Relaxed surfaces of PoSe3 (P2/m)

Miller indices refer to the conventional cell with roughly a = 13.9 Å, b = 4.0 Å, c = 5.9 Å, beta = 90.5°. A slab's termination, or an adsorbate's site, needn't be the most stable one. Unless it was free, the lattice is the bulk crystal's, which may come from another functional.

A (001) slab (6 Po and 18 Se atoms), relaxed in r2SCAN+rVV10 with the first 8 atoms held:
24
Lattice="3.9803 0 0 0 13.7869 0 0 0 23.831" pbc="T T F"
Se 1.99 12.794 10.41
Se 0 9.289 10.525
Se 0 2.076 10.581
Se 1.99 5.749 10.597
Se 1.99 8.067 13.234
Se 0 11.74 13.25
Se 0 4.528 13.306
Se 1.99 1.022 13.421
Se 1.99 8.051 7.147
Se 0 4.527 7.233
Se 0 11.732 7.188
Se 1.99 1.008 7.348
Po 1.99 10.447 8.801
Se 0 0.007 8.876
Po 0 6.905 8.87
Po 1.99 3.362 8.95
Po 1.99 10.455 14.881
Se 0 0.022 14.955
Po 1.99 3.37 15.03
Po 0 6.912 14.961
Se 1.99 12.809 16.483
Se 0 2.085 16.643
Se 0 9.289 16.598
Se 1.99 5.766 16.684
